Relaxed point defects in Li6Cu4Si5MgZn4S20 (I-4)

Each is one defect in a periodic cell, named by the atoms that it adds and removes. Nearby atoms may have rearranged, and its site needn't be the most stable one. Unless it was free, the lattice is the bulk crystal's, which may come from another functional.

Ni in place of one Cu atom (Cu7Li12Mg2NiS40Si10Zn8, charge +1, atomic moments summing to 1.8 μB), loosely relaxed in r2SCAN:
80
Lattice="0 0 10.5314 11.9329 0 0 0 11.9329 0" pbc="T T T"
Cu 7.172 2.436 0.016
Si 5.962 5.978 0.038
Si 3.595 1.18 0.078
Ni 4.757 9.517 0.199
S 5.285 1.791 1.229
S 9.093 3.013 1.212
S 0.494 4.109 1.155
S 4.289 5.369 1.226
S 7.643 6.565 1.222
S 11.436 7.813 1.167
S 2.778 8.925 1.199
S 6.72 10.153 1.203
S 1.955 0.643 1.305
S 9.971 11.294 1.293
Li 5.983 0.013 2.645
Zn 9.536 1.217 2.641
Li 8.37 4.775 2.614
Mg 11.927 5.951 2.641
Li 3.539 7.142 2.615
Li 1.19 2.418 2.669
Zn 4.764 3.568 2.658
Zn 7.185 8.339 2.657
Li 10.743 9.529 2.653
Zn 2.381 10.756 2.674
S 7.761 0.697 4.049
S 11.346 1.671 4.044
S 6.613 4.005 3.98
S 5.307 7.931 3.954
S 8.973 8.819 4.047
S 0.583 10.255 4.046
S 4.191 11.241 4.036
S 2.965 3.128 4.063
S 10.072 5.472 4.103
S 1.845 6.455 4.107
Si 7.16 2.379 5.236
Si 4.774 9.554 5.226
Cu 8.375 10.731 5.246
Si 0.002 0.003 5.258
Cu 3.561 1.202 5.252
Cu 10.73 3.559 5.283
Si 2.382 4.776 5.311
Li 5.966 5.971 5.253
Si 9.545 7.158 5.294
Cu 1.208 8.373 5.276
S 5.468 1.856 6.434
S 6.461 10.072 6.424
S 1.672 0.588 6.477
S 8.807 2.964 6.481
S 0.698 4.18 6.491
S 11.233 7.754 6.47
S 3.122 8.98 6.476
S 10.266 11.345 6.47
S 4.017 5.328 6.563
S 7.917 6.615 6.553
Mg 5.984 0 7.875
Li 9.547 1.195 7.851
Zn 1.196 2.39 7.883
Li 4.783 3.565 7.927
Zn 8.373 4.768 7.886
Li 11.912 5.964 7.874
Zn 3.535 7.172 7.881
Li 7.15 8.37 7.924
Zn 10.727 9.537 7.858
Li 2.404 10.747 7.871
S 11.29 1.959 9.234
S 0.631 9.974 9.22
S 7.827 0.518 9.346
S 3.02 2.783 9.312
S 6.55 4.35 9.312
S 10.146 5.271 9.303
S 1.772 6.634 9.295
S 8.939 9.09 9.296
S 5.334 7.689 9.353
S 4.149 11.378 9.414
Si 1.134 8.319 10.439
Li 11.929 0.005 10.528
Si 10.741 3.586 10.486
Cu 2.415 4.73 10.514
Cu 9.527 7.171 10.502
Si 8.405 10.768 10.508

Ni in place of one Cu atom (Cu7Li12Mg2NiS40Si10Zn8, atomic moments summing to 0.9 μB), relaxed in r2SCAN:
80
Lattice="0 0 10.5314 11.9329 0 0 0 11.9329 0" pbc="T T T"
Li 0.003 0.005 0
Cu 7.172 2.405 0.015
Si 5.964 5.953 0.014
Ni 4.751 9.526 0.018
Si 8.359 10.747 0.013
Si 3.583 1.215 0.057
S 5.275 1.802 1.234
S 9.092 3.008 1.213
S 0.487 4.124 1.165
S 4.294 5.369 1.232
S 7.634 6.553 1.226
S 11.433 7.828 1.16
S 2.837 8.95 1.162
S 6.651 10.141 1.159
S 1.95 0.672 1.307
S 9.972 11.289 1.289
Zn 9.533 1.207 2.633
Li 8.369 4.773 2.612
Mg 11.928 5.977 2.634
Li 3.558 7.18 2.582
Zn 7.162 8.38 2.607
Zn 2.402 10.738 2.617
Li 5.968 11.92 2.61
Li 1.186 2.429 2.673
Zn 4.762 3.573 2.651
Li 10.743 9.533 2.66
S 7.748 0.694 4.039
S 11.34 1.67 4.044
S 6.613 4.007 3.987
S 5.317 7.936 3.962
S 8.961 8.813 4.041
S 0.599 10.267 4.04
S 4.183 11.243 4.036
S 2.964 3.131 4.067
S 10.074 5.479 4.1
S 1.859 6.463 4.094
Si 7.153 2.372 5.235
Si 4.77 9.558 5.225
Cu 8.365 10.728 5.244
Si 0.008 0.003 5.259
Cu 3.559 1.2 5.256
Cu 10.727 3.562 5.279
Si 2.387 4.786 5.307
Li 5.964 5.978 5.258
Si 9.54 7.165 5.296
Cu 1.217 8.379 5.274
S 5.471 1.846 6.44
S 6.451 10.082 6.432
S 1.668 0.592 6.489
S 8.805 2.963 6.477
S 0.695 4.192 6.483
S 11.235 7.759 6.465
S 3.129 8.977 6.489
S 10.266 11.343 6.465
S 4.013 5.338 6.564
S 7.917 6.619 6.561
Li 9.544 1.192 7.856
Zn 1.206 2.409 7.892
Li 4.778 3.567 7.921
Zn 8.356 4.763 7.897
Li 11.915 5.973 7.884
Zn 3.567 7.177 7.922
Li 7.131 8.373 7.943
Zn 10.725 9.538 7.872
Li 2.422 10.753 7.897
Mg 5.959 11.927 7.918
S 11.292 1.964 9.237
S 0.63 9.978 9.222
S 7.836 0.503 9.349
S 3.007 2.849 9.316
S 6.553 4.296 9.314
S 10.139 5.272 9.306
S 1.766 6.655 9.299
S 8.935 9.093 9.3
S 5.357 7.642 9.368
S 4.122 11.439 9.428
Si 10.74 3.59 10.493
Cu 2.406 4.768 10.52
Cu 9.517 7.173 10.511
Si 1.175 8.347 10.473

Ni in place of one Cu atom (Cu15Li24Mg4NiS80Si20Zn16, charge -1), relaxed in r2SCAN:
160
Lattice="0 11.9329 -10.5314 11.9329 0 -10.5314 -11.9329 0 -10.5314" pbc="T T T"
S 0.587 10.268 -27.55
Cu -3.563 10.727 -26.351
Cu 1.211 8.377 -26.317
S -0.693 7.751 -25.112
S 3.132 8.969 -25.121
S -1.669 11.336 -25.114
Li 0.013 5.976 -23.689
Li -4.779 8.372 -23.672
Zn -1.186 9.534 -23.693
Li 2.435 10.737 -23.699
Zn 3.61 7.197 -23.647
Mg 5.935 11.887 -23.645
S 0.648 9.983 -22.36
S -1.781 5.277 -22.281
S 1.791 6.674 -22.287
S -3.005 9.094 -22.282
S 5.356 7.715 -22.232
S -7.82 11.447 -22.231
S 4.114 11.382 -22.184
Si -1.194 3.589 -21.095
Cu 2.409 4.776 -21.081
Si 5.95 6.014 -21.082
Cu -2.393 7.182 -21.07
Si 1.235 8.369 -21.084
Ni 4.769 9.539 -21.077
Li 11.914 11.927 -21.055
Cu -7.174 9.527 -21.05
Si -3.585 10.743 -21.034
Si 8.307 10.726 -21.014
S 0.491 4.115 -19.896
S -0.477 7.83 -19.894
S 2.929 8.95 -19.914
S 6.581 10.133 -19.909
S 1.956 0.646 -19.775
S -2.84 3.006 -19.845
S 4.294 5.38 -19.842
S -4.297 6.564 -19.848
S 7.626 6.569 -19.845
S -9.091 8.929 -19.845
S -5.27 10.151 -19.844
S -1.96 11.291 -19.776
S 9.958 11.282 -19.764
Li -3.563 4.782 -18.456
Li -8.371 7.149 -18.458
Li 3.58 7.198 -18.49
Zn 7.141 8.414 -18.485
Zn 2.43 10.693 -18.487
Li 5.953 11.893 -18.467
Zn -2.41 1.189 -18.431
Li 1.186 2.405 -18.4
Zn 4.764 3.584 -18.442
Mg 0.009 5.983 -18.436
Zn -4.763 8.368 -18.43
Li -1.169 9.536 -18.406
Li 10.735 9.528 -18.403
Zn -9.534 10.735 -18.424
S -5.328 4.014 -17.09
S 6.61 4.002 -17.083
S -6.612 7.925 -17.096
S 5.33 7.934 -17.08
S -4.199 0.697 -17.022
S -0.6 1.666 -17.018
S 2.967 3.123 -17.012
S -1.848 5.482 -16.967
S 10.075 5.477 -16.965
S -10.085 6.456 -16.968
S 1.871 6.46 -16.971
S -2.951 8.811 -17.023
S 8.958 8.805 -17.019
S 0.611 10.276 -17.023
S -7.751 11.244 -17.023
S 4.173 11.236 -17.016
Si -0.002 0.002 -15.797
Cu 3.563 1.206 -15.803
Si -4.776 2.386 -15.837
Si 7.156 2.376 -15.824
Cu -1.208 3.561 -15.786
Si -9.548 4.777 -15.76
Si 2.384 4.775 -15.768
Li -5.968 5.974 -15.785
Li 5.969 5.972 -15.801
Si -2.377 7.166 -15.763
Si 9.55 7.169 -15.767
Cu 1.214 8.379 -15.794
Si -7.159 9.554 -15.835
Si 4.772 9.557 -15.835
Cu -3.554 10.727 -15.818
Si 0.004 11.929 -15.804
S 1.665 0.585 -14.578
S 5.487 1.826 -14.618
S -6.462 1.864 -14.634
S -3.128 2.967 -14.583
S 8.81 2.959 -14.578
S -11.241 4.185 -14.578
S 0.697 4.181 -14.582
S -0.687 7.758 -14.583
S 3.124 8.974 -14.577
S -5.473 10.084 -14.647
S 6.458 10.083 -14.628
S -1.664 11.341 -14.582
S -7.933 5.334 -14.504
S 4.01 5.315 -14.505
S -4.001 6.629 -14.502
S 7.929 6.61 -14.503
Mg -5.968 0.008 -13.171
Li -2.404 1.188 -13.198
Li 9.522 1.179 -13.186
Zn -10.735 2.405 -13.166
Zn 1.212 2.398 -13.166
Zn -3.58 4.774 -13.16
Zn 8.371 4.764 -13.159
Li -0.001 5.968 -13.169
Zn 3.566 7.167 -13.168
Zn -1.213 9.533 -13.162
Li 2.402 10.75 -13.195
Li 4.783 3.548 -13.139
Li -7.154 3.579 -13.14
Li -4.817 8.386 -13.11
S -0.648 1.963 -11.827
S 11.285 1.961 -11.821
S 3.006 2.838 -11.757
S -5.379 4.315 -11.756
S -1.786 5.275 -11.754
S 1.786 6.661 -11.752
S 5.372 7.635 -11.752
S -3.008 9.09 -11.756
S 0.646 9.975 -11.825
S -4.116 0.497 -11.699
S 7.818 0.487 -11.702
S -8.929 2.846 -11.748
S 6.562 4.301 -11.748
Si -1.196 3.589 -10.571
Cu 2.412 4.751 -10.556
Si 1.194 8.349 -10.569
Li 0.016 0.001 -10.532
Si -8.349 1.2 -10.498
Si 3.592 1.161 -10.515
Cu -4.764 2.425 -10.527
Cu 7.172 2.398 -10.519
Si 5.968 5.968 -10.533
Cu -2.42 7.179 -10.548
S 0.491 4.113 -9.371
S -0.49 7.821 -9.371
S -6.662 1.788 -9.315
S 5.276 1.781 -9.312
S -2.844 3.012 -9.317
S 4.302 5.373 -9.317
S 1.963 0.647 -9.234
Li -5.965 0.006 -7.899
Zn -2.398 1.207 -7.9
Li 1.191 2.398 -7.878
Zn 4.764 3.551 -7.912
Li -3.575 4.793 -7.931
Mg -0.006 5.964 -7.903
S -4.177 0.697 -6.488
S -0.593 1.669 -6.486
S 2.959 3.128 -6.485
Cu 3.556 1.206 -5.286
Cu -1.208 3.56 -5.253
S 1.665 0.599 -4.048
